Relaxed structures from a DFT study of cyclo[CH2CH2CH2CH2CH] adsorbed on Si-terminated tetragonal MoSi2(112)

They can include metastable forms and reference structures, such as a clean host or a free molecule. Learned potentials proposed many of the starting structures, and made any amorphous part.

A slab (C5H9Mo24Si60), relaxed in rev-vdW-DF2 with the first 48 atoms held:
98
Lattice="12.8556 0 0 -3.222 9.6417 0 0 0 25" pbc="T T F"
Si 3.178 3.18 6
Si 9.606 3.18 6
Si -0.039 6.394 6
Si 6.389 6.394 6
Si 3.172 9.608 6
Si 9.6 9.608 6
Si 5.609 2.397 6.673
Si 12.036 2.397 6.673
Si 2.392 5.611 6.673
Si 8.82 5.611 6.673
Si -0.825 8.825 6.673
Si 5.603 8.825 6.673
Mo 1.581 1.583 7.321
Mo 8.009 1.583 7.321
Mo 4.793 4.797 7.321
Mo 11.22 4.797 7.321
Mo 1.576 8.011 7.321
Mo 8.004 8.011 7.321
Si 3.982 0.769 7.968
Si 10.41 0.769 7.968
Si 0.765 3.983 7.968
Si 7.193 3.983 7.968
Si 3.977 7.197 7.968
Si 10.404 7.197 7.968
Si 3.196 3.199 8.641
Si 9.624 3.199 8.641
Si -0.02 6.413 8.641
Si 6.407 6.413 8.641
Si 3.191 9.627 8.641
Si 9.619 9.627 8.641
Mo 5.597 2.385 9.289
Mo 12.024 2.385 9.289
Mo 2.38 5.599 9.289
Mo 8.808 5.599 9.289
Mo -0.836 8.813 9.289
Mo 5.591 8.813 9.289
Si 1.57 1.571 9.937
Si 7.997 1.571 9.937
Si 4.781 4.785 9.937
Si 11.209 4.785 9.937
Si 1.564 7.999 9.937
Si 7.992 7.999 9.937
Si 4 0.787 10.609
Si 10.428 0.787 10.609
Si 0.784 4.001 10.609
Si 7.212 4.001 10.609
Si 3.995 7.215 10.609
Si 10.423 7.215 10.609
Mo 3.191 3.19 11.26
Mo 9.612 3.198 11.258
Mo -0.029 6.404 11.262
Mo 6.4 6.405 11.261
Mo 3.184 9.617 11.263
Mo 9.621 9.615 11.254
Si 5.61 2.403 11.847
Si 12.042 2.402 11.844
Si 2.388 5.618 11.848
Si 8.816 5.622 11.846
Si -0.828 8.833 11.848
Si 5.61 8.826 11.865
Si 1.589 1.571 12.734
Si 8.027 1.564 12.741
Si 4.804 4.784 12.727
Si 11.225 4.784 12.726
Si 1.585 7.998 12.729
Si 7.996 8.011 12.772
Mo 10.45 0.802 13.137
Mo 4.028 0.806 13.168
Mo 0.806 4.021 13.174
Mo 7.234 4.025 13.175
Mo -2.413 7.233 13.168
Mo 4.012 7.23 13.163
Si 6.405 6.395 13.849
Si 3.218 3.147 13.856
Si 9.642 3.14 13.859
Si -0.002 6.36 13.859
Si 3.232 9.566 13.857
Si 9.632 9.584 13.856
Si -0.677 2.325 14.308
Si 5.822 2.299 14.316
Si 2.62 5.516 14.316
Si 9.006 5.529 14.317
Si -0.612 8.727 14.319
Si 5.789 8.761 14.481
H 8.532 1.375 16.15
H 7.992 8.594 16.243
C 5.807 8.847 16.392
H 5.016 8.159 16.735
C 8.768 0.643 16.942
H 10.77 1.492 17.005
C 7.18 8.413 16.973
H 7.204 7.34 17.217
H 7.902 0.625 17.624
C 10.051 1.027 17.702
C 7.391 9.329 18.187
H 9.865 1.748 18.512
H 8.444 9.386 18.499
H 6.804 8.961 19.046

A slab (C5H9Mo24Si60), relaxed in rev-vdW-DF2 with the first 48 atoms held:
98
Lattice="12.8556 0 0 -3.222 9.6417 0 0 0 25" pbc="T T F"
Si 3.178 3.18 6
Si 9.606 3.18 6
Si -0.039 6.394 6
Si 6.389 6.394 6
Si 3.172 9.608 6
Si 9.6 9.608 6
Si 5.609 2.397 6.673
Si 12.036 2.397 6.673
Si 2.392 5.611 6.673
Si 8.82 5.611 6.673
Si -0.825 8.825 6.673
Si 5.603 8.825 6.673
Mo 1.581 1.583 7.321
Mo 8.009 1.583 7.321
Mo 4.793 4.797 7.321
Mo 11.22 4.797 7.321
Mo 1.576 8.011 7.321
Mo 8.004 8.011 7.321
Si 3.982 0.769 7.968
Si 10.41 0.769 7.968
Si 0.765 3.983 7.968
Si 7.193 3.983 7.968
Si 3.977 7.197 7.968
Si 10.404 7.197 7.968
Si 3.196 3.199 8.641
Si 9.624 3.199 8.641
Si -0.02 6.413 8.641
Si 6.407 6.413 8.641
Si 3.191 9.627 8.641
Si 9.619 9.627 8.641
Mo 5.597 2.385 9.289
Mo 12.024 2.385 9.289
Mo 2.38 5.599 9.289
Mo 8.808 5.599 9.289
Mo -0.836 8.813 9.289
Mo 5.591 8.813 9.289
Si 1.57 1.571 9.937
Si 7.997 1.571 9.937
Si 4.781 4.785 9.937
Si 11.209 4.785 9.937
Si 1.564 7.999 9.937
Si 7.992 7.999 9.937
Si 4 0.787 10.609
Si 10.428 0.787 10.609
Si 0.784 4.001 10.609
Si 7.212 4.001 10.609
Si 3.995 7.215 10.609
Si 10.423 7.215 10.609
Mo 3.185 3.197 11.258
Mo 9.618 3.19 11.26
Mo -0.027 6.405 11.262
Mo 6.399 6.404 11.262
Mo 3.194 9.614 11.254
Mo 9.612 9.617 11.262
Si 5.614 2.402 11.843
Si 12.038 2.403 11.846
Si 2.388 5.621 11.846
Si 8.817 5.618 11.848
Si 5.6 8.832 11.848
Si -0.819 8.827 11.866
Si 1.599 1.562 12.745
Si 8.018 1.571 12.734
Si 4.797 4.784 12.725
Si 11.232 4.784 12.727
Si 8.013 7.998 12.729
Si 1.57 8.012 12.765
Mo 4.023 0.801 13.138
Mo 10.456 0.806 13.168
Mo 0.806 4.025 13.174
Mo 7.234 4.021 13.174
Mo -2.416 7.23 13.164
Mo 4.014 7.233 13.169
Si -0.021 6.392 13.85
Si 3.215 3.138 13.861
Si 9.646 3.147 13.856
Si 6.427 6.361 13.859
Si -3.195 9.565 13.856
Si 3.205 9.584 13.855
Si -0.603 2.296 14.314
Si 5.753 2.325 14.306
Si 2.581 5.527 14.317
Si 9.048 5.516 14.316
Si 5.814 8.728 14.319
Si -0.625 8.748 14.481
H 2.195 1.357 16.198
H 1.601 8.555 16.194
C -0.612 8.846 16.391
H -1.236 8.008 16.744
C 2.05 0.545 16.936
H 4.727 1.151 17.049
C 0.834 8.723 16.971
H 0.972 0.487 17.146
C 4.304 0.395 17.735
H 0.886 7.859 17.652
C 2.906 0.842 18.174
H 2.862 1.899 18.478
H 5.012 0.275 18.568
H 2.564 0.232 19.028

A slab (C5H9Mo24Si60), relaxed in rev-vdW-DF2 with the first 48 atoms held:
98
Lattice="12.8556 0 0 -3.222 9.6417 0 0 0 25" pbc="T T F"
Si 3.178 3.18 6
Si 9.606 3.18 6
Si -0.039 6.394 6
Si 6.389 6.394 6
Si 3.172 9.608 6
Si 9.6 9.608 6
Si 5.609 2.397 6.673
Si 12.036 2.397 6.673
Si 2.392 5.611 6.673
Si 8.82 5.611 6.673
Si -0.825 8.825 6.673
Si 5.603 8.825 6.673
Mo 1.581 1.583 7.321
Mo 8.009 1.583 7.321
Mo 4.793 4.797 7.321
Mo 11.22 4.797 7.321
Mo 1.576 8.011 7.321
Mo 8.004 8.011 7.321
Si 3.982 0.769 7.968
Si 10.41 0.769 7.968
Si 0.765 3.983 7.968
Si 7.193 3.983 7.968
Si 3.977 7.197 7.968
Si 10.404 7.197 7.968
Si 3.196 3.199 8.641
Si 9.624 3.199 8.641
Si -0.02 6.413 8.641
Si 6.407 6.413 8.641
Si 3.191 9.627 8.641
Si 9.619 9.627 8.641
Mo 5.597 2.385 9.289
Mo 12.024 2.385 9.289
Mo 2.38 5.599 9.289
Mo 8.808 5.599 9.289
Mo -0.836 8.813 9.289
Mo 5.591 8.813 9.289
Si 1.57 1.571 9.937
Si 7.997 1.571 9.937
Si 4.781 4.785 9.937
Si 11.209 4.785 9.937
Si 1.564 7.999 9.937
Si 7.992 7.999 9.937
Si 4 0.787 10.609
Si 10.428 0.787 10.609
Si 0.784 4.001 10.609
Si 7.212 4.001 10.609
Si 3.995 7.215 10.609
Si 10.423 7.215 10.609
Mo 3.185 3.197 11.257
Mo 9.619 3.19 11.261
Mo -0.028 6.405 11.259
Mo 6.4 6.404 11.262
Mo 3.194 9.615 11.254
Mo 9.612 9.617 11.265
Si 5.614 2.402 11.844
Si 12.039 2.402 11.848
Si 2.389 5.621 11.847
Si 8.817 5.618 11.846
Si 5.6 8.832 11.848
Si -0.818 8.826 11.866
Si 1.6 1.563 12.744
Si 8.018 1.571 12.733
Si 4.796 4.784 12.726
Si 11.232 4.783 12.728
Si 8.013 7.999 12.731
Si 1.569 8.012 12.769
Mo 4.023 0.801 13.14
Mo 10.456 0.806 13.169
Mo 0.806 4.024 13.174
Mo 7.233 4.02 13.173
Mo -2.416 7.228 13.161
Mo 4.014 7.233 13.168
Si -0.019 6.396 13.842
Si 3.215 3.142 13.858
Si 9.645 3.148 13.857
Si 6.426 6.362 13.859
Si -3.195 9.567 13.859
Si 3.206 9.585 13.854
Si -0.611 2.303 14.319
Si 5.75 2.325 14.309
Si 2.576 5.531 14.319
Si 9.039 5.518 14.312
Si 5.808 8.732 14.32
Si -0.635 8.757 14.485
H 1.565 8.309 16.098
C -0.571 8.825 16.4
H -2.143 7.246 16.48
H 2.255 0.183 16.65
H -0.008 6.061 16.783
C 0.902 8.677 16.903
C -1.381 7.715 17.122
H 1.319 9.639 17.235
C -0.323 6.72 17.614
C 0.842 7.626 18.026
H -1.912 8.151 17.986
H 1.794 7.088 18.15
H -0.686 6.072 18.425
H 0.605 8.112 18.988

A slab (C5H9Mo24Si60), relaxed in rev-vdW-DF2 with the first 48 atoms held:
98
Lattice="12.8556 0 0 -3.222 9.6417 0 0 0 25" pbc="T T F"
Si 3.178 3.18 6
Si 9.606 3.18 6
Si -0.039 6.394 6
Si 6.389 6.394 6
Si 3.172 9.608 6
Si 9.6 9.608 6
Si 5.609 2.397 6.673
Si 12.036 2.397 6.673
Si 2.392 5.611 6.673
Si 8.82 5.611 6.673
Si -0.825 8.825 6.673
Si 5.603 8.825 6.673
Mo 1.581 1.583 7.321
Mo 8.009 1.583 7.321
Mo 4.793 4.797 7.321
Mo 11.22 4.797 7.321
Mo 1.576 8.011 7.321
Mo 8.004 8.011 7.321
Si 3.982 0.769 7.968
Si 10.41 0.769 7.968
Si 0.765 3.983 7.968
Si 7.193 3.983 7.968
Si 3.977 7.197 7.968
Si 10.404 7.197 7.968
Si 3.196 3.199 8.641
Si 9.624 3.199 8.641
Si -0.02 6.413 8.641
Si 6.407 6.413 8.641
Si 3.191 9.627 8.641
Si 9.619 9.627 8.641
Mo 5.597 2.385 9.289
Mo 12.024 2.385 9.289
Mo 2.38 5.599 9.289
Mo 8.808 5.599 9.289
Mo -0.836 8.813 9.289
Mo 5.591 8.813 9.289
Si 1.57 1.571 9.937
Si 7.997 1.571 9.937
Si 4.781 4.785 9.937
Si 11.209 4.785 9.937
Si 1.564 7.999 9.937
Si 7.992 7.999 9.937
Si 4 0.787 10.609
Si 10.428 0.787 10.609
Si 0.784 4.001 10.609
Si 7.212 4.001 10.609
Si 3.995 7.215 10.609
Si 10.423 7.215 10.609
Mo 3.188 3.19 11.262
Mo 9.617 3.191 11.261
Mo -0.017 6.401 11.254
Mo 6.401 6.403 11.264
Mo 3.185 9.618 11.26
Mo 9.607 9.625 11.258
Si 5.605 2.404 11.848
Si 12.033 2.408 11.846
Si 2.389 5.618 11.848
Si -0.819 8.829 11.844
Si 5.605 8.831 11.846
Si 8.826 5.613 11.865
Si 1.586 1.57 12.726
Si 8.021 1.57 12.726
Si 4.802 4.784 12.73
Si 1.584 7.999 12.734
Si 8.022 7.991 12.742
Si 11.213 4.797 12.77
Mo -2.41 7.229 13.137
Mo 4.022 0.807 13.174
Mo 10.45 0.811 13.175
Mo 0.803 4.019 13.168
Mo 7.229 4.016 13.163
Mo 4.023 7.234 13.168
Si 9.623 3.179 13.849
Si 3.215 3.147 13.859
Si -0.006 6.37 13.855
Si 6.449 6.352 13.858
Si 3.213 9.575 13.856
Si 9.638 9.568 13.859
Si -0.631 2.314 14.317
Si 5.835 2.303 14.316
Si 2.603 5.514 14.319
Si 5.816 8.726 14.316
Si -0.682 8.753 14.308
Si 9.012 5.542 14.481
H 8.526 7.8 16.134
H -1.63 5.434 16.246
C 9.035 5.636 16.391
H 8.258 4.937 16.742
C 8.754 7.073 16.934
C 10.416 5.227 16.972
H -2.116 7.956 17.028
H 10.464 4.154 17.207
H 7.876 7.051 17.599
C 10.021 7.472 17.713
C 10.602 6.138 18.193
H -1.204 6.212 18.514
H 9.812 8.182 18.526
H 10.015 5.754 19.045

A slab (C5H9Mo24Si60), relaxed in rev-vdW-DF2 with the first 48 atoms held:
98
Lattice="12.8556 0 0 -3.222 9.6417 0 0 0 25" pbc="T T F"
Si 3.178 3.18 6
Si 9.606 3.18 6
Si -0.039 6.394 6
Si 6.389 6.394 6
Si 3.172 9.608 6
Si 9.6 9.608 6
Si 5.609 2.397 6.673
Si 12.036 2.397 6.673
Si 2.392 5.611 6.673
Si 8.82 5.611 6.673
Si -0.825 8.825 6.673
Si 5.603 8.825 6.673
Mo 1.581 1.583 7.321
Mo 8.009 1.583 7.321
Mo 4.793 4.797 7.321
Mo 11.22 4.797 7.321
Mo 1.576 8.011 7.321
Mo 8.004 8.011 7.321
Si 3.982 0.769 7.968
Si 10.41 0.769 7.968
Si 0.765 3.983 7.968
Si 7.193 3.983 7.968
Si 3.977 7.197 7.968
Si 10.404 7.197 7.968
Si 3.196 3.199 8.641
Si 9.624 3.199 8.641
Si -0.02 6.413 8.641
Si 6.407 6.413 8.641
Si 3.191 9.627 8.641
Si 9.619 9.627 8.641
Mo 5.597 2.385 9.289
Mo 12.024 2.385 9.289
Mo 2.38 5.599 9.289
Mo 8.808 5.599 9.289
Mo -0.836 8.813 9.289
Mo 5.591 8.813 9.289
Si 1.57 1.571 9.937
Si 7.997 1.571 9.937
Si 4.781 4.785 9.937
Si 11.209 4.785 9.937
Si 1.564 7.999 9.937
Si 7.992 7.999 9.937
Si 4 0.787 10.609
Si 10.428 0.787 10.609
Si 0.784 4.001 10.609
Si 7.212 4.001 10.609
Si 3.995 7.215 10.609
Si 10.423 7.215 10.609
Mo 3.199 3.187 11.254
Mo 9.617 3.189 11.26
Mo -0.031 6.411 11.258
Mo 6.402 6.404 11.261
Mo 3.183 9.618 11.262
Mo 9.612 9.619 11.262
Si 5.605 2.405 11.848
Si 2.399 5.615 11.844
Si 8.823 5.616 11.848
Si -0.829 8.835 11.847
Si 5.601 8.832 11.846
Si 12.043 2.399 11.866
Si 8.019 1.571 12.73
Si 4.801 4.785 12.736
Si 11.239 4.777 12.744
Si 1.58 7.997 12.724
Si 8.015 7.997 12.728
Si 1.576 1.585 12.767
Mo 0.806 4.015 13.139
Mo 4.02 0.805 13.169
Mo 10.444 0.801 13.16
Mo 7.24 4.019 13.168
Mo -2.41 7.238 13.175
Mo 4.016 7.234 13.173
Si 9.618 9.606 13.848
Si 9.669 3.141 13.851
Si 3.212 3.158 13.855
Si -0.002 6.353 13.859
Si 6.429 6.363 13.856
Si 3.208 9.574 13.86
Si 5.822 2.3 14.32
Si 2.53 5.541 14.309
Si 9.027 5.515 14.319
Si -0.634 8.738 14.318
Si 5.82 8.737 14.313
Si -0.62 2.321 14.485
H -1.346 4.498 16.077
C -0.604 2.435 16.4
H 10.912 0.653 16.481
H 0.437 2.172 16.66
H 9.438 2.608 16.699
C -0.947 3.875 16.898
C 11.252 1.487 17.116
H -0.055 4.397 17.274
C 10.105 2.403 17.557
H 11.736 1.043 18.003
C 10.825 3.688 17.976
H 10.156 4.558 18.055
H 9.486 1.964 18.354
H 11.294 3.539 18.963
